Relaxed structures from a DFT study of an O vacancy in amorphous In-Ga-Zn oxide (In:Ga:Zn = 3:2:1)

They can include metastable forms and reference structures, such as a clean host or a free molecule. Learned potentials proposed many of the starting structures, and made any amorphous part.

A periodic cell (Ga24In36O101Zn12), relaxed in r2SCAN:
173
Lattice="13.0751 0 0 0 13.0751 0 0 0 13.0751" pbc="T T T"
O 6.537 3.241 0.043
O 9.847 2.935 0.126
O 11.708 0.556 0.329
In 7.834 7.419 0.328
Zn 2.612 2.603 0.562
Zn 12.59 7.532 0.662
O 1.107 11.684 0.738
O 1.125 1.324 0.838
In 8.068 2.016 0.903
In 12.353 2.504 0.931
O 4.155 6.134 0.888
O 6.038 8.603 0.898
O 10.708 11.215 1.021
In 9.348 4.739 1.064
In 7.122 12.157 1.061
O 7.408 5.627 1.319
O 3.218 9.13 1.271
In 5.618 4.551 1.369
O 3.44 0.064 1.517
O 6.347 0.904 1.491
Ga 4.525 7.789 1.605
Ga 9.637 9.702 1.627
In 12.637 10.412 1.622
O 11.222 8.509 1.734
O 3.932 3.198 2.045
O 8.937 0.519 2.132
In 0.243 4.827 2.066
O 0.734 6.839 2.059
Ga 1.641 12.95 2.123
O 8.03 10.785 2.227
Zn 4.691 1.321 2.268
O 8.577 8.128 2.325
In 10.938 12.956 2.34
O 10.953 5.302 2.387
O 8.573 3.314 2.636
Ga 3.407 10.324 2.724
O 11.777 1.79 2.883
O 5.211 10.66 2.934
O 12.835 12.215 2.921
In 6.821 9.14 2.963
In 10.245 7.15 3.16
O 5.383 7.596 3.285
O 2.368 11.658 3.422
O 5.596 4.69 3.532
O 1.548 1.202 3.572
O 1.722 4.466 3.618
O 0.086 9.603 3.58
O 10.133 10.087 3.611
Ga 3.564 4.179 3.823
In 1.232 7.793 3.756
Zn 7.564 4.425 3.93
Zn 10.43 4.279 3.96
O 2.955 8.984 3.954
In 8.848 1.46 4.086
Zn 8.711 11.39 4.053
O 4.718 0.584 4.219
Ga 12.886 1.468 4.273
O 9.018 5.754 4.327
O 10.096 12.822 4.376
Ga 5.365 6.302 4.613
Ga 11.518 9.468 4.573
In 5.656 11.726 4.638
Ga 2.976 1.129 4.682
In 0.7 11.439 4.72
O 11.432 7.671 4.851
O 7.297 9.989 4.859
O 10.397 2.641 4.993
O 3.692 5.713 5.035
O 7.415 12.757 4.957
O 7.462 2.695 5.091
O 3.7 2.812 5.118
Zn 0.926 4.354 5.322
O 11.974 4.914 5.299
O 12.782 0.085 5.597
In 5.593 2.019 5.641
O 1.266 7.325 5.714
Ga 3.117 9.492 5.7
O 0.106 2.597 5.759
O 6.62 6.096 5.934
O 11.999 10.592 5.969
O 4.366 10.917 6.064
O 2.41 0.31 6.199
In 10.869 12.461 6.247
Ga 11.426 3.405 6.288
In 8.74 6.322 6.348
O 1.64 10.38 6.297
In 12.472 6.603 6.474
Ga 8.135 9.746 6.495
O 4.047 8.216 6.601
O 9.144 4.295 6.782
O 9.101 8.299 6.858
Zn 0.815 1.105 6.958
O 8.958 1.052 6.992
Ga 8.177 2.769 7.031
In 2.867 6.418 6.959
O 9.274 11.2 6.961
O 5.642 0.382 7.145
O 1.102 5.09 7.137
In 7.571 12.526 7.17
O 6.315 3.056 7.426
In 3.645 12.403 7.502
Zn 6.166 5.153 7.641
O 6.836 10.507 7.594
O 10.637 6.297 7.695
In 0.127 10.049 7.72
In 5.084 9.504 7.874
O 11.535 3.474 8.095
O 4.309 5.26 8.069
O 12.833 7.979 8.064
O 11.07 12.992 8.293
In 10.592 8.145 8.623
O 0.688 1.734 8.737
In 0.451 3.875 8.726
O 7.739 5.909 8.675
In 9.746 4.619 8.797
O 3.652 10.751 8.794
O 0.931 11.783 8.762
In 5.592 1.674 8.935
O 11.437 10.073 8.911
O 3.673 0.8 8.967
Ga 9.637 1.109 8.965
O 8.728 2.717 8.967
O 2.606 7.325 8.959
Zn 9.931 11.325 8.956
O 5.6 7.925 9.136
O 8.387 12.721 9.288
In 12.643 0.189 9.735
Ga 3.929 4.524 9.691
Ga 7.304 7.364 9.724
O 8.822 8.473 9.726
O 2.287 3.725 9.83
In 0.754 7.355 9.947
Ga 2.162 10.956 9.897
Ga 4.049 7.472 10.088
O 5.132 3.255 10.167
O 0.153 5.371 10.171
In 2.454 1.745 10.301
O 1.024 9.485 10.336
O 10.654 1.107 10.6
O 6.091 0.698 10.73
O 10.365 4.755 10.722
O 11.561 7.764 10.666
O 7.102 10.647 10.851
O 9.984 10.822 10.942
Ga 7.362 12.488 10.874
O 4.111 5.839 11.009
In 12.04 9.868 11.074
O 1.119 0.493 11.152
Ga 8.615 9.589 11.207
Zn 10.7 2.926 11.411
O 3.979 8.735 11.425
O 12.311 11.912 11.45
O 6.978 7.843 11.492
Ga 10.924 6.257 11.623
O 2.774 11.22 11.606
Zn 5.52 2.316 11.839
O 12.606 3.044 11.921
Ga 0.375 4.658 11.87
O 1.755 7.209 11.996
O 3.644 1.65 12.148
In 5.716 9.589 12.077
In 10.363 12.543 12.191
In 2.129 9.297 12.427
Ga 2.983 5.948 12.512
O 8.297 12.939 12.461
In 3.84 12.667 12.637
Ga 0.345 12.988 12.708
O 1.985 4.413 12.832
O 12.338 5.862 12.782
O 9.602 6.403 12.879
O 0.026 9.28 12.941
O 5.534 11.508 12.92
O 8.793 9.304 13

A periodic cell (Ga24In36O101Zn12), relaxed in HSE06:
173
Lattice="13.0751 0 0 0 13.0751 0 0 0 13.0751" pbc="T T T"
O 9.748 2.96 0.102
O 6.496 3.222 0.074
O 11.708 0.573 0.334
In 7.836 7.424 0.319
Zn 2.64 2.596 0.557
Zn 12.574 7.536 0.695
O 1.081 11.702 0.743
O 1.143 1.323 0.848
In 8.042 2.034 0.939
O 4.159 6.131 0.875
O 6.035 8.604 0.89
In 12.408 2.503 0.967
O 10.704 11.231 1.027
In 7.117 12.136 1.006
In 9.329 4.75 1.065
O 7.397 5.637 1.293
O 3.211 9.113 1.274
In 5.617 4.562 1.366
O 3.45 0.043 1.507
O 6.365 0.866 1.477
Ga 4.53 7.783 1.593
Ga 9.626 9.718 1.631
In 12.622 10.43 1.611
O 11.201 8.528 1.747
O 3.959 3.179 2.043
In 0.283 4.82 2.104
O 0.709 6.832 2.1
Ga 1.661 12.936 2.117
O 8.962 0.562 2.151
O 8.008 10.802 2.212
Zn 4.712 1.295 2.26
O 8.564 8.143 2.321
In 10.936 12.969 2.341
O 10.902 5.332 2.385
O 8.544 3.334 2.645
Ga 3.398 10.293 2.731
O 11.796 1.781 2.898
O 12.817 12.216 2.93
In 6.814 9.145 2.951
O 5.193 10.634 2.953
In 10.219 7.168 3.158
O 5.372 7.605 3.278
O 2.343 11.623 3.401
O 5.588 4.711 3.518
O 1.582 1.166 3.579
O 1.77 4.441 3.62
O 0.059 9.61 3.565
O 10.111 10.121 3.605
Ga 3.606 4.163 3.832
In 1.202 7.819 3.77
Zn 7.558 4.434 3.96
Zn 10.433 4.357 4
O 2.931 8.975 3.973
Zn 8.689 11.43 4.037
In 8.899 1.52 4.075
O 4.729 0.556 4.221
Ga 12.926 1.431 4.259
O 9.003 5.79 4.353
O 10.088 12.858 4.391
Ga 5.352 6.314 4.607
Ga 11.491 9.482 4.554
In 5.653 11.696 4.641
Ga 3.004 1.122 4.694
In 0.683 11.425 4.702
O 11.407 7.691 4.843
O 7.292 9.973 4.843
O 10.394 2.705 5.011
O 7.386 12.733 4.981
O 7.472 2.678 5.093
O 3.76 2.789 5.111
O 3.703 5.699 5.06
Zn 0.979 4.377 5.33
O 12.024 4.929 5.288
O 12.793 0.073 5.597
In 5.631 1.967 5.642
O 0.148 2.587 5.724
O 1.247 7.272 5.696
Ga 3.104 9.507 5.711
O 6.604 6.098 5.922
O 11.981 10.593 5.956
O 4.348 10.925 6.064
O 2.448 0.33 6.224
In 10.869 12.454 6.239
Ga 11.521 3.395 6.255
O 1.599 10.361 6.274
In 8.702 6.343 6.369
In 12.456 6.617 6.469
Ga 8.124 9.752 6.481
O 4.018 8.235 6.625
O 9.075 4.334 6.807
O 9.066 8.303 6.884
O 9.268 11.199 6.947
Zn 0.831 1.098 6.954
O 8.945 1.051 7.005
Ga 8.187 2.771 7.045
In 2.873 6.418 6.969
O 1.131 5.081 7.15
O 5.652 0.375 7.166
In 7.578 12.522 7.163
O 6.323 3.028 7.427
In 3.68 12.413 7.511
Zn 6.171 5.144 7.637
O 6.814 10.51 7.565
O 10.637 6.316 7.684
In 0.099 10.047 7.704
In 5.076 9.506 7.882
O 11.579 3.515 8.053
O 4.318 5.275 8.082
O 12.835 7.981 8.057
O 11.076 12.99 8.279
In 10.58 8.139 8.637
O 0.677 1.728 8.73
In 0.482 3.874 8.729
O 7.722 5.933 8.678
In 9.786 4.617 8.77
O 3.639 10.755 8.782
O 0.901 11.75 8.78
In 5.591 1.679 8.937
O 11.428 10.055 8.904
Zn 9.942 11.322 8.949
O 3.691 0.782 8.99
Ga 9.643 1.097 8.962
O 8.783 2.721 8.961
O 2.599 7.32 8.965
O 5.59 7.955 9.157
O 8.406 12.704 9.279
In 12.639 0.186 9.732
Ga 3.938 4.518 9.69
Ga 7.296 7.372 9.733
O 2.317 3.683 9.802
O 8.825 8.464 9.753
In 0.751 7.344 9.942
Ga 2.152 10.928 9.891
Ga 4.039 7.473 10.092
O 5.145 3.257 10.164
O 0.202 5.354 10.182
In 2.459 1.722 10.299
O 1.021 9.462 10.349
O 10.662 1.096 10.594
O 6.141 0.711 10.704
O 10.392 4.766 10.688
O 11.561 7.767 10.657
O 7.113 10.641 10.855
O 10.009 10.816 10.949
Ga 7.382 12.479 10.857
O 4.101 5.838 11.002
In 12.054 9.867 11.069
O 1.078 0.541 11.156
Ga 8.634 9.602 11.213
Zn 10.671 2.929 11.434
O 3.975 8.753 11.415
O 6.96 7.829 11.5
O 12.315 11.91 11.451
Ga 10.911 6.263 11.615
O 2.733 11.221 11.605
Zn 5.528 2.304 11.827
Ga 0.353 4.67 11.897
O 12.563 3.073 11.984
O 1.77 7.208 11.99
O 3.65 1.609 12.135
In 5.725 9.57 12.062
In 10.379 12.547 12.188
In 2.126 9.28 12.424
O 8.315 12.892 12.446
Ga 2.983 5.938 12.505
In 3.825 12.637 12.637
Ga 0.335 13.001 12.709
O 1.984 4.408 12.821
O 12.329 5.899 12.767
O 9.581 6.394 12.855
O 5.521 11.489 12.893
O 0.03 9.283 12.954
O 8.788 9.305 13.002
